Relaxed structures: P63/mcm Sc5Ge3(0001) on P63/mmc Ta2GaC(0001)

1 cell of Sc5Ge3(0001) on 7 of Ta2GaC(0001), with [11-20] along [5-4-10]; the film is strained by +3.4% and +3.4% in the plane and −1.5% along its normal. The learned potential PET-MAD placed the film on the substrate, for up to three pairs of terminations. DFT then relaxed up to 6 Å on each side of the interface, with the rest of the substrate held and the rest of the film rigid, and the same atoms of each slab alone.

The interface (14 C, 14 Ga, 12 Ge, 20 Sc and 28 Ta atoms), relaxed in r2SCAN+rVV10:
88
Lattice="-1.5483 8.0451 0 -6.1932 -5.3634 0 0 0 38.4" pbc="T T F"
Ga -6.191 -3.576 7.418
Ga -4.643 -0.894 7.418
Ga -1.546 -0.894 7.418
Ga -6.191 1.788 7.418
Ga -3.094 1.788 7.418
Ga -4.643 4.469 7.418
Ga -1.546 4.469 7.418
Ta -6.192 -1.783 9.544
Ta -3.095 -1.783 9.544
Ta -4.643 0.899 9.544
Ta -1.547 0.899 9.544
Ta -6.192 3.58 9.544
Ta -3.095 3.58 9.544
Ta -1.547 6.262 9.544
C -6.191 -5.36 10.78
C -4.643 -2.678 10.78
C -6.191 0.003 10.78
C -3.095 0.003 10.78
C -4.643 2.685 10.78
C -1.546 2.685 10.78
C -3.095 5.367 10.78
Ta -6.193 -3.571 12.037
Ta -4.645 -0.89 12.037
Ta -1.548 -0.89 12.037
Ta -6.193 1.792 12.037
Ta -3.097 1.792 12.037
Ta -4.645 4.474 12.037
Ta -1.548 4.474 12.037
Ga -6.193 -1.788 14.191
Ga -3.097 -1.788 14.191
Ga -4.645 0.894 14.191
Ga -1.548 0.894 14.191
Ga -6.193 3.576 14.191
Ga -3.097 3.576 14.191
Ga -1.548 6.257 14.191
Ta -6.198 -3.581 16.326
Ta -1.553 -0.89 16.326
Ta -4.655 4.452 16.334
Ta -1.539 4.465 16.326
Ta -4.64 -0.87 16.359
Ta -6.166 1.766 16.371
Ta -3.129 1.764 16.365
C -3.098 5.369 17.525
C -4.645 -2.688 17.558
C -6.17 0.005 17.63
C -3.114 0.024 17.637
C -0.003 0.01 17.567
C -4.657 2.664 17.638
C -1.542 2.682 17.558
Ta -6.173 -1.792 18.782
Ta -3.082 -1.807 18.767
Ta -1.548 0.929 18.787
Ta -6.217 3.578 18.797
Ta -3.075 3.617 18.766
Ta -1.581 6.271 18.769
Ta -4.652 0.914 19.089
Ge -4.565 -1.47 20.968
Ge -6.708 1.997 20.973
Ge -2.661 2.146 20.965
Sc -1.869 -0.778 21.291
Sc -4.577 4.136 21.293
Sc -1.276 4.699 21.29
Sc -6.204 -3.583 21.998
Sc -4.636 0.888 22.494
Sc -3.488 -2.02 23.948
Ge -6.283 -1.052 23.908
Ge -2.148 0.443 23.907
Ge -5.505 3.27 23.91
Sc -1.546 6.695 23.943
Sc -2.713 3.35 23.954
Sc -6.196 -3.583 25.266
Sc -4.643 0.889 25.368
Ge -4.543 -1.652 26.788
Sc -1.924 -0.711 26.756
Ge -6.884 2.068 26.788
Ge -2.491 2.238 26.787
Sc -4.618 4.034 26.755
Sc -1.19 4.696 26.758
Sc -6.186 -3.585 28.232
Sc -4.639 0.885 28.231
Sc -3.458 -2.028 29.482
Sc -2.712 3.368 29.483
Sc -1.564 6.681 29.482
Ge -6.22 -1.073 29.825
Ge -2.159 0.495 29.826
Ge -5.546 3.227 29.829
Sc -6.197 -3.586 31.045
Sc -4.644 0.885 31.045

The strained slab of P63/mcm Sc5Ge3(0001) alone (12 Ge and 20 Sc atoms), relaxed in r2SCAN+rVV10:
32
Lattice="-1.5483 8.0451 0 -6.1932 -5.3634 0 0 0 23.04" pbc="T T F"
Ge -4.467 -1.679 6.548
Ge -6.962 2.01 6.532
Ge -2.516 2.33 6.532
Sc -1.951 -0.609 6.598
Sc -4.7 3.97 6.598
Sc -1.1 4.664 6.593
Sc -6.198 -3.587 7.644
Sc -4.647 0.891 7.644
Sc -3.455 -2.029 9.312
Ge -6.268 -1.055 9.308
Ge -2.156 0.454 9.318
Ge -5.519 3.261 9.318
Sc -2.72 3.383 9.304
Sc -1.58 6.672 9.304
Sc -6.198 -3.584 10.733
Sc -4.648 0.889 10.733
Ge -4.547 -1.651 12.196
Sc -1.927 -0.71 12.164
Ge -6.888 2.068 12.196
Ge -2.495 2.239 12.195
Sc -4.622 4.034 12.163
Sc -1.194 4.697 12.166
Sc -6.19 -3.584 13.64
Sc -4.643 0.886 13.639
Sc -3.461 -2.028 14.89
Sc -2.716 3.368 14.891
Sc -1.568 6.682 14.89
Ge -6.223 -1.073 15.233
Ge -2.163 0.495 15.234
Ge -5.549 3.228 15.237
Sc -6.2 -3.586 16.453
Sc -4.648 0.885 16.453

The interface (14 C, 14 Ga, 12 Ge, 20 Sc and 28 Ta atoms), relaxed in r2SCAN+rVV10:
88
Lattice="-1.5483 8.0451 0 -6.1932 -5.3634 0 0 0 38.4" pbc="T T F"
Ga -6.191 -3.576 7.213
Ga -4.643 -0.894 7.213
Ga -1.546 -0.894 7.213
Ga -6.191 1.788 7.213
Ga -3.094 1.788 7.213
Ga -4.643 4.469 7.213
Ga -1.546 4.469 7.213
Ta -6.192 -1.783 9.338
Ta -3.095 -1.783 9.338
Ta -4.643 0.899 9.338
Ta -1.547 0.899 9.338
Ta -6.192 3.58 9.338
Ta -3.095 3.58 9.338
Ta -1.547 6.262 9.338
C -6.191 -5.36 10.574
C -4.643 -2.678 10.574
C -6.191 0.003 10.574
C -3.095 0.003 10.574
C -4.643 2.685 10.574
C -1.546 2.685 10.574
C -3.095 5.367 10.574
Ta -6.193 -3.571 11.832
Ta -4.645 -0.89 11.832
Ta -1.548 -0.89 11.832
Ta -6.193 1.792 11.832
Ta -3.097 1.792 11.832
Ta -4.645 4.474 11.832
Ta -1.548 4.474 11.832
Ga -6.193 -1.788 13.985
Ga -3.097 -1.788 13.985
Ga -4.645 0.894 13.985
Ga -1.548 0.894 13.985
Ga -6.193 3.576 13.985
Ga -3.097 3.576 13.985
Ga -1.548 6.257 13.985
Ta -6.201 -3.561 16.136
Ta -4.624 -0.911 16.145
Ta -1.571 -0.916 16.149
Ta -6.199 1.784 16.112
Ta -3.078 1.777 16.142
Ta -4.642 4.484 16.142
Ta -1.564 4.452 16.139
C -6.183 -5.343 17.345
C -6.214 0.002 17.344
C -4.635 2.668 17.341
C -4.635 -2.639 17.41
C -3.061 -0.023 17.415
C -1.551 2.686 17.394
C -3.138 5.353 17.416
Ta -4.642 0.854 18.532
Ta -6.149 3.616 18.541
Ta -1.597 6.289 18.543
Ta -6.224 -1.737 18.631
Ta -1.499 0.916 18.633
Ta -3.115 3.539 18.636
Ta -3.097 -1.772 18.801
Sc -6.177 1.781 20.632
Ge -5.045 -0.719 20.861
Ge -1.173 -0.589 20.886
Ge -4.587 4.02 20.896
Sc -5.878 -3.374 21.252
Sc -3.09 1.436 21.255
Sc -1.871 4.671 21.256
Sc -3.1 -1.77 22.592
Sc -6.238 1.85 22.922
Ge -4.766 -3.64 24.133
Ge -3.94 0.601 24.118
Ge -2.21 5.815 24.129
Sc -6.249 -1.324 24.16
Sc -1.189 0.744 24.172
Sc -3.478 3.358 24.161
Sc -3.119 -1.762 25.599
Sc -6.215 1.814 25.599
Sc -5.858 -3.312 27.003
Ge -5.386 -0.551 27.027
Ge -0.936 -0.405 27.026
Sc -3.097 1.381 27.001
Ge -4.584 3.716 27.026
Sc -1.958 4.692 27.001
Sc -3.118 -1.762 28.394
Sc -6.217 1.811 28.677
Sc -6.235 -1.273 29.709
Sc -1.139 0.69 29.706
Sc -3.535 3.339 29.705
Ge -4.746 -3.586 29.919
Ge -3.882 0.561 29.927
Ge -2.272 5.784 29.927
Sc -3.123 -1.76 31.202

The strained slab of P63/mcm Sc5Ge3(0001) alone (12 Ge and 20 Sc atoms), relaxed in r2SCAN+rVV10:
32
Lattice="-1.5483 8.0451 0 -6.1932 -5.3634 0 0 0 25.6" pbc="T T F"
Sc -6.218 1.821 7.171
Ge -5.446 -0.515 8.429
Ge -0.891 -0.36 8.432
Ge -4.574 3.657 8.416
Sc -5.765 -3.313 8.69
Sc -3.148 1.313 8.678
Sc -1.999 4.787 8.679
Sc -3.118 -1.75 9.748
Sc -6.216 1.823 9.989
Ge -4.758 -3.653 11.362
Sc -6.243 -1.308 11.379
Ge -3.959 0.608 11.359
Sc -1.185 0.733 11.38
Sc -3.492 3.372 11.378
Ge -2.202 5.84 11.357
Sc -3.12 -1.752 12.811
Sc -6.216 1.825 12.811
Sc -5.859 -3.302 14.214
Ge -5.387 -0.541 14.238
Ge -0.937 -0.395 14.238
Sc -3.098 1.391 14.213
Ge -4.585 3.727 14.238
Sc -1.959 4.702 14.213
Sc -3.119 -1.752 15.606
Sc -6.218 1.821 15.889
Sc -6.236 -1.262 16.921
Sc -1.14 0.701 16.918
Sc -3.537 3.35 16.917
Ge -4.747 -3.575 17.13
Ge -3.884 0.571 17.139
Ge -2.273 5.795 17.138
Sc -3.124 -1.75 18.413

The interface (14 C, 14 Ga, 12 Ge, 20 Sc and 28 Ta atoms), relaxed in r2SCAN+rVV10:
88
Lattice="-1.5483 8.0451 0 -6.1932 -5.3634 0 0 0 35.84" pbc="T T F"
Ta -6.189 -3.574 6.665
Ta -4.641 -0.892 6.665
Ta -1.544 -0.892 6.665
Ta -6.189 1.79 6.665
Ta -3.093 1.79 6.665
Ta -4.641 4.471 6.665
Ta -1.544 4.471 6.665
C -4.64 -2.681 7.935
C -6.189 0.001 7.935
C -3.092 0.001 7.935
C -7.737 2.683 7.935
C -4.64 2.683 7.935
C -1.544 2.683 7.935
C -3.092 5.364 7.935
Ta -6.191 -1.786 9.174
Ta -3.095 -1.786 9.174
Ta -4.643 0.896 9.174
Ta -1.546 0.896 9.174
Ta -6.191 3.577 9.174
Ta -3.095 3.577 9.174
Ta -1.546 6.259 9.174
Ga -6.193 -3.576 11.306
Ga -4.645 -0.894 11.306
Ga -1.548 -0.894 11.306
Ga -6.193 1.788 11.306
Ga -3.097 1.788 11.306
Ga -4.645 4.47 11.306
Ga -1.548 4.47 11.306
Ta -3.094 -1.806 13.441
Ta -4.654 0.905 13.449
Ta -1.527 0.915 13.445
Ta -6.186 3.581 13.443
Ta -6.203 -1.765 13.477
Ta -3.072 3.586 13.478
Ta -1.541 6.242 13.464
C -3.085 0.005 14.598
C -4.648 -2.677 14.691
C -6.202 -0.015 14.735
C -7.737 2.672 14.68
C -4.641 2.688 14.694
C -1.544 2.708 14.735
C -3.084 5.334 14.725
Ta -6.184 -3.588 15.89
Ta -1.595 -0.919 15.852
Ta -4.574 -0.846 15.893
Ta -3.084 1.742 15.885
Ta -6.206 1.788 15.912
Ta -4.667 4.446 15.938
Ta -1.537 4.482 16.082
Ga -5.436 -1.928 18.029
Ga -1.767 6.767 18.032
Ga -2.849 0.133 18.117
Ga -3.603 3.095 18.071
Ga -6.279 3.511 18.131
Ga -1.047 1.767 18.515
Sc -5.446 0.759 18.914
Ga -1.514 4.277 18.873
Sc -4.216 5.592 18.937
Ge -3.463 -0.32 20.724
Sc -0.571 -0.176 20.732
Ge -5.602 3.446 20.682
Sc -5.743 -2.223 20.829
Sc -2.834 2.517 20.767
Ge -1.577 5.103 21.142
Sc -5.53 0.995 22.125
Sc -4.153 5.429 22.124
Sc -5.283 -4.173 23.635
Ge -4.742 -1.409 23.595
Sc -2.48 0.55 23.61
Ge -3.992 2.908 23.595
Ge -1.924 6.764 23.614
Sc -1.356 3.806 23.671
Sc -5.618 0.963 25.078
Sc -4.069 5.432 25.078
Sc -5.629 -2.174 26.476
Ge -3.371 -0.221 26.49
Sc -0.59 -0.136 26.474
Sc -2.896 2.523 26.473
Ge -5.716 3.5 26.494
Ge -1.574 4.973 26.493
Sc -5.621 0.959 28.133
Sc -4.073 5.435 28.133
Sc -5.119 -4.218 29.222
Ge -4.863 -1.511 29.231
Sc -2.607 0.446 29.213
Ge -3.861 2.857 29.229
Sc -1.387 3.982 29.218
Ge -1.946 6.903 29.229

The strained slab of P63/mcm Sc5Ge3(0001) alone (12 Ge and 20 Sc atoms), relaxed in r2SCAN+rVV10:
32
Lattice="-1.5483 8.0451 0 -6.1932 -5.3634 0 0 0 23.04" pbc="T T F"
Sc -5.636 0.954 6.548
Sc -4.08 5.448 6.548
Ge -3.389 -0.229 7.761
Ge -5.71 3.496 7.76
Ge -1.582 4.988 7.761
Sc -5.573 -2.129 8.14
Sc -0.574 -0.213 8.14
Sc -2.975 2.549 8.157
Sc -5.622 0.96 9.367
Sc -4.072 5.434 9.367
Ge -4.767 -1.424 10.825
Ge -3.975 2.895 10.835
Ge -1.925 6.779 10.825
Sc -5.266 -4.167 10.856
Sc -2.505 0.535 10.869
Sc -1.36 3.839 10.87
Sc -5.628 0.964 12.299
Sc -4.079 5.433 12.299
Sc -5.638 -2.173 13.697
Ge -3.381 -0.22 13.711
Sc -0.6 -0.135 13.695
Sc -2.905 2.524 13.694
Ge -5.726 3.501 13.715
Ge -1.583 4.974 13.714
Sc -5.631 0.96 15.354
Sc -4.083 5.436 15.354
Sc -5.129 -4.217 16.443
Sc -2.617 0.447 16.434
Sc -1.397 3.983 16.439
Ge -1.956 6.904 16.45
Ge -4.872 -1.51 16.452
Ge -3.871 2.858 16.45
